Relaxed surfaces of Mg7Mn3V3O13 (R3)

Miller indices refer to the conventional cell with roughly a = 10.9 Å, c = 7.4 Å. A slab's termination, or an adsorbate's site, needn't be the most stable one. Unless it was free, the lattice is the bulk crystal's, which may come from another functional.

A (4-1-32) slab (42 Mg, 18 Mn, 78 O and 18 V atoms), relaxed in r2SCAN with the first 52 atoms held:
156
Lattice="6.773 0 0 -1.4116 17.5692 0 0 0 25.4213" pbc="T T F"
O 2.12 0.703 11.551
Mg 4.088 1.355 11.643
V 1.367 2.707 11.603
O 3.413 3.388 11.62
Mg 2.69 5.388 11.633
Mn -0.025 6.793 11.622
O 2.07 7.401 11.629
Mg 4.024 8.112 11.629
O 5.96 8.836 11.62
O 3.391 10.161 11.624
O 0.622 11.521 11.604
Mg 2.685 12.154 11.622
O 1.969 14.152 11.587
V 4.023 14.843 11.628
O 3.289 16.883 11.65
O 6.063 2.058 11.654
Mg 5.413 4.048 11.672
O 0.672 4.713 11.678
O 4.69 6.054 11.685
Mn 1.304 9.452 11.683
Mg 5.374 10.824 11.651
O 4.728 12.808 11.693
Mg -0.038 13.484 11.652
O -0.705 15.438 11.736
V 1.268 16.211 11.657
Mn -1.368 17.548 11.651
O 2.675 5.436 13.74
O 4.022 8.067 13.723
O 2.762 12.187 13.686
V 2.009 14.192 13.738
Mn 2.029 0.709 13.757
O 4.123 1.316 13.765
Mg 6.077 2.027 13.765
O 1.241 2.752 13.755
Mn 3.357 3.367 13.818
O 5.444 4.077 13.759
Mg 0.655 4.739 13.787
Mg 4.739 6.069 13.757
O 0.009 6.724 13.828
Mg 2.016 7.399 13.787
V -0.696 8.758 13.763
V 3.321 10.126 13.792
O 5.342 10.798 13.785
Mn 0.685 11.463 13.786
Mg 4.729 12.84 13.778
O -0.068 13.543 13.789
O 4.055 14.873 13.755
Mg -0.718 15.532 13.808
O 1.314 16.198 13.813
Mg 3.332 16.873 13.768
O 5.332 17.538 13.82
O 1.348 9.353 13.871
O 4.803 12.857 7.216
O 3.292 3.42 7.318
O 4.714 6.107 7.349
O 6.033 8.726 7.332
Mn 2.701 12.124 7.331
O -0.685 15.544 7.321
O 2.001 0.656 7.395
Mn 4.045 1.379 7.375
O 6.132 2.002 7.391
Mg 1.329 2.699 7.404
Mn 5.412 4.05 7.4
O 0.695 4.751 7.357
Mg 2.688 5.412 7.428
Mg 0 6.748 7.388
O 2.034 7.398 7.389
Mg 4.034 8.092 7.434
V 1.307 9.449 7.396
O 3.373 10.071 7.416
O 0.611 11.511 7.421
Mg 0.002 13.525 7.406
O 1.958 14.212 7.404
V 4.052 14.816 7.423
Mg 1.321 16.225 7.427
O 3.346 16.874 7.405
Mg 5.355 17.544 7.416
V 5.356 10.831 7.458
O 0.077 6.786 9.435
O 6.755 0.033 9.488
Mg 2.042 0.666 9.482
Mg 6.092 2 9.515
O 1.333 2.667 9.465
V 3.388 3.355 9.47
V 0.623 4.722 9.519
O 2.647 5.391 9.525
Mn 4.772 6.057 9.506
Mg 2.038 7.434 9.498
O 4.005 8.151 9.526
V -0.682 8.786 9.464
O 1.363 9.474 9.482
Mg 3.356 10.139 9.519
O 5.399 10.788 9.546
Mg 0.65 11.483 9.501
O 2.65 12.139 9.541
Mn 4.691 12.872 9.453
O 0.005 13.484 9.516
Mg 1.964 14.189 9.496
O 3.893 14.926 9.495
Mn -0.746 15.532 9.521
O 1.334 16.247 9.502
Mg 3.317 16.911 9.511
O 4.082 1.327 9.552
O 5.425 3.953 9.589
O 4.814 6.101 15.83
O 2.044 0.647 15.945
Mg 4.059 1.311 15.919
O 6.065 1.984 15.853
V 1.345 2.679 15.913
V 5.366 4.044 15.931
O 0.614 4.713 15.908
Mn 2.739 5.38 15.924
Mg 0.011 6.756 15.909
O 1.993 7.461 15.912
V 4.068 8.098 15.9
O -0.667 8.787 15.897
Mg 1.336 9.448 15.942
O 3.376 10.104 15.938
Mg 5.389 10.785 15.902
O 0.614 11.448 15.938
Mn 2.673 12.188 15.896
O 4.764 12.802 15.893
Mg -0.047 13.502 15.9
O 1.883 14.237 15.901
O -0.678 15.565 15.89
Mg 1.312 16.233 15.917
O 3.326 16.918 15.884
Mg -1.404 17.553 15.899
O 3.392 3.268 15.99
Mn 4.005 14.861 15.985
V 6.102 2.042 17.941
O 0.062 0.01 17.992
Mg 2.048 0.665 17.994
O 4.025 1.372 18.039
Mg 3.375 3.363 18.04
Mg 0.668 4.714 17.989
Mn 4.73 6.083 18.02
O 0.039 6.727 18.009
Mg 2.008 7.431 17.994
O 1.36 9.473 18.034
Mg 3.353 10.135 18.004
O 5.377 10.822 18.027
Mg 0.657 11.472 17.995
Mg 4.733 12.779 18.005
O -0.033 13.461 17.987
V 2.055 14.166 17.984
V -0.763 15.508 17.98
O 1.3 16.221 18.005
O 1.379 2.711 18.065
O 5.41 4.047 18.088
O 2.663 5.376 18.087
O 3.969 8.13 18.07
Mn 6.053 8.781 18.058
O 2.695 12.117 18.098
Mn 3.378 16.896 18.1
O 4.063 14.737 18.214
